Relaxed structures: Li2TeCl6

A uniaxial stress strained Li2TeCl6 along [1-100]. Positive strain is tensile. Indices refer to the conventional cell of the ordered crystal (P-31m). The atoms and the rest of the lattice relaxed, so that the only stress is the imposed one.

Li2TeCl6 (P-31m), relaxed in HSE06+D3 (VASP):
{"group": "P-31m", "cell": {"a": 6.415, "c": 6.06}, "sites": [["Cl", "6k", 0, 0.3294, 0.2319], ["Li", "2c", "1/3", "2/3", 0], ["Te", "1a", 0, 0, 0]]}

Li2TeCl6 (P-31m), relaxed in rev-vdW-DF2 (Quantum ESPRESSO):
{"group": "P-31m", "cell": {"a": 6.426, "c": 5.888}, "sites": [["Cl", "6k", 0, 0.3349, 0.2427], ["Li", "2c", "1/3", "2/3", 0], ["Te", "1a", 0, 0, 0]]}

Li2TeCl6 (P-31m), relaxed in r2SCAN+D3(BJ) (VASP):
{"group": "P-31m", "cell": {"a": 6.356, "c": 5.85}, "sites": [["Cl", "6k", 0, 0.3342, 0.2417], ["Li", "2c", "1/3", "2/3", 0], ["Te", "1a", 0, 0, 0]]}

Li2TeCl6 (P-31m), relaxed in PBEsol+D3(BJ) (GPAW):
{"group": "P-31m", "cell": {"a": 6.254, "c": 5.662}, "sites": [["Cl", "6k", 0, 0.3365, 0.2501], ["Li", "2c", "1/3", "2/3", 0], ["Te", "1a", 0, 0, 0]]}

Li2TeCl6 (P-31m), +1.5% uniaxial strain along [1-100], relaxed in HSE06+D3 (VASP):
{"group": "C2/m", "cell": {"a": 6.39, "b": 11.278, "c": 6.041, "beta": 90.29}, "sites": [["Cl", "4i", 0.1713, 0.5, 0.2329], ["Cl", "8j", 0.1663, 0.1635, 0.231], ["Li", "4g", 0, 0.3329, 0], ["Te", "2a", 0, 0, 0]]}

Li2TeCl6 (P-31m), +1.5% uniaxial strain along [1-100], relaxed in rev-vdW-DF2 (Quantum ESPRESSO):
{"group": "C2/m", "cell": {"a": 6.402, "b": 11.298, "c": 5.871, "beta": 90.27}, "sites": [["Cl", "4i", 0.1653, 0.5, 0.2431], ["Cl", "8j", 0.1684, 0.1663, 0.2419], ["Li", "4g", 0, 0.3327, 0], ["Te", "2a", 0, 0, 0]]}

Li2TeCl6 (P-31m), +1.5% uniaxial strain along [1-100], relaxed in r2SCAN+D3(BJ) (VASP):
{"group": "C2/m", "cell": {"a": 6.335, "b": 11.171, "c": 5.835, "beta": 90.26}, "sites": [["Cl", "4i", 0.1661, 0.5, 0.242], ["Cl", "8j", 0.1679, 0.166, 0.2409], ["Li", "4g", 0, 0.3325, 0], ["Te", "2a", 0, 0, 0]]}

Li2TeCl6 (P-31m), +3% uniaxial strain along [1-100], relaxed in HSE06+D3 (VASP):
{"group": "C2/m", "cell": {"a": 6.364, "b": 11.444, "c": 6.026, "beta": 90.03}, "sites": [["Cl", "4i", 0.1695, 0.5, 0.7659], ["Cl", "8j", 0.1657, 0.1622, 0.7699], ["Li", "4g", 0, 0.3327, 0], ["Te", "2a", 0, 0, 0]]}

Li2TeCl6 (P-31m), +3% uniaxial strain along [1-100], relaxed in rev-vdW-DF2 (Quantum ESPRESSO):
{"group": "C2/m", "cell": {"a": 6.38, "b": 11.465, "c": 5.854, "beta": 90.52}, "sites": [["Cl", "4i", 0.1656, 0.5, 0.2437], ["Cl", "8j", 0.1694, 0.1652, 0.2412], ["Li", "4g", 0, 0.3322, 0], ["Te", "2a", 0, 0, 0]]}

Li2TeCl6 (P-31m), +3% uniaxial strain along [1-100], relaxed in r2SCAN+D3(BJ) (VASP):
{"group": "C2/m", "cell": {"a": 6.315, "b": 11.337, "c": 5.821, "beta": 90.35}, "sites": [["Cl", "4i", 0.166, 0.5, 0.2428], ["Cl", "8j", 0.1684, 0.1649, 0.2397], ["Li", "4g", 0, 0.333, 0], ["Te", "2a", 0, 0, 0]]}

Li2TeCl6 (P-31m), +4.5% uniaxial strain along [1-100], relaxed in HSE06+D3 (VASP):
{"group": "C2/m", "cell": {"a": 6.342, "b": 11.611, "c": 6.012, "beta": 90.56}, "sites": [["Cl", "4i", 0.1716, 0.5, 0.235], ["Cl", "8j", 0.1686, 0.1609, 0.229], ["Li", "4g", 0, 0.3325, 0], ["Te", "2a", 0, 0, 0]]}

Li2TeCl6 (P-31m), +4.5% uniaxial strain along [1-100], relaxed in rev-vdW-DF2 (Quantum ESPRESSO):
{"group": "C2/m", "cell": {"a": 6.356, "b": 11.632, "c": 5.84, "beta": 90.79}, "sites": [["Cl", "4i", 0.166, 0.5, 0.2443], ["Cl", "8j", 0.1706, 0.164, 0.2403], ["Li", "4g", 0, 0.3318, 0], ["Te", "2a", 0, 0, 0]]}

Li2TeCl6 (P-31m), +4.5% uniaxial strain along [1-100], relaxed in r2SCAN+D3(BJ) (VASP):
{"group": "C2/m", "cell": {"a": 6.289, "b": 11.502, "c": 5.812, "beta": 90.49}, "sites": [["Cl", "4i", 0.1658, 0.5, 0.2432], ["Cl", "8j", 0.1691, 0.1637, 0.2388], ["Li", "4g", 0, 0.3319, 0], ["Te", "2a", 0, 0, 0]]}

Li2TeCl6 (P-31m), +4.5% uniaxial strain along [1-100], relaxed in PBEsol+D3(BJ) (GPAW):
{"group": "C2/m", "cell": {"a": 6.186, "b": 11.32, "c": 5.61, "beta": 91.03}, "sites": [["Cl", "4i", 0.1641, 0.5, 0.2501], ["Cl", "8j", 0.1705, 0.1652, 0.2483], ["Li", "4g", 0, 0.3312, 0], ["Te", "2a", 0, 0, 0]]}

Li2TeCl6 (P-31m), +4.5% uniaxial strain along [1-100], other dimensions held, relaxed in HSE06+D3 (VASP):
{"group": "C2/m", "cell": {"a": 6.415, "b": 11.611, "c": 6.059, "beta": 90.0}, "sites": [["Cl", "4i", 0.1716, 0.5, 0.2324], ["Cl", "8j", 0.166, 0.1607, 0.2267], ["Li", "4g", 0, 0.3331, 0], ["Te", "2a", 0, 0, 0]]}

Li2TeCl6 (P-31m), +4.5% uniaxial strain along [1-100], other dimensions held, relaxed in rev-vdW-DF2 (Quantum ESPRESSO):
{"group": "C2/m", "cell": {"a": 6.427, "b": 11.632, "c": 5.895, "beta": 90.0}, "sites": [["Cl", "4i", 0.1655, 0.5, 0.2418], ["Cl", "8j", 0.1675, 0.1637, 0.2376], ["Li", "4g", 0, 0.3324, 0], ["Te", "2a", 0, 0, 0]]}

Li2TeCl6 (P-31m), +4.5% uniaxial strain along [1-100], other dimensions held, relaxed in r2SCAN+D3(BJ) (VASP):
{"group": "C2/m", "cell": {"a": 6.355, "b": 11.502, "c": 5.857, "beta": 90.0}, "sites": [["Cl", "4i", 0.166, 0.5, 0.2408], ["Cl", "8j", 0.1672, 0.1634, 0.2365], ["Li", "4g", 0, 0.3327, 0], ["Te", "2a", 0, 0, 0]]}
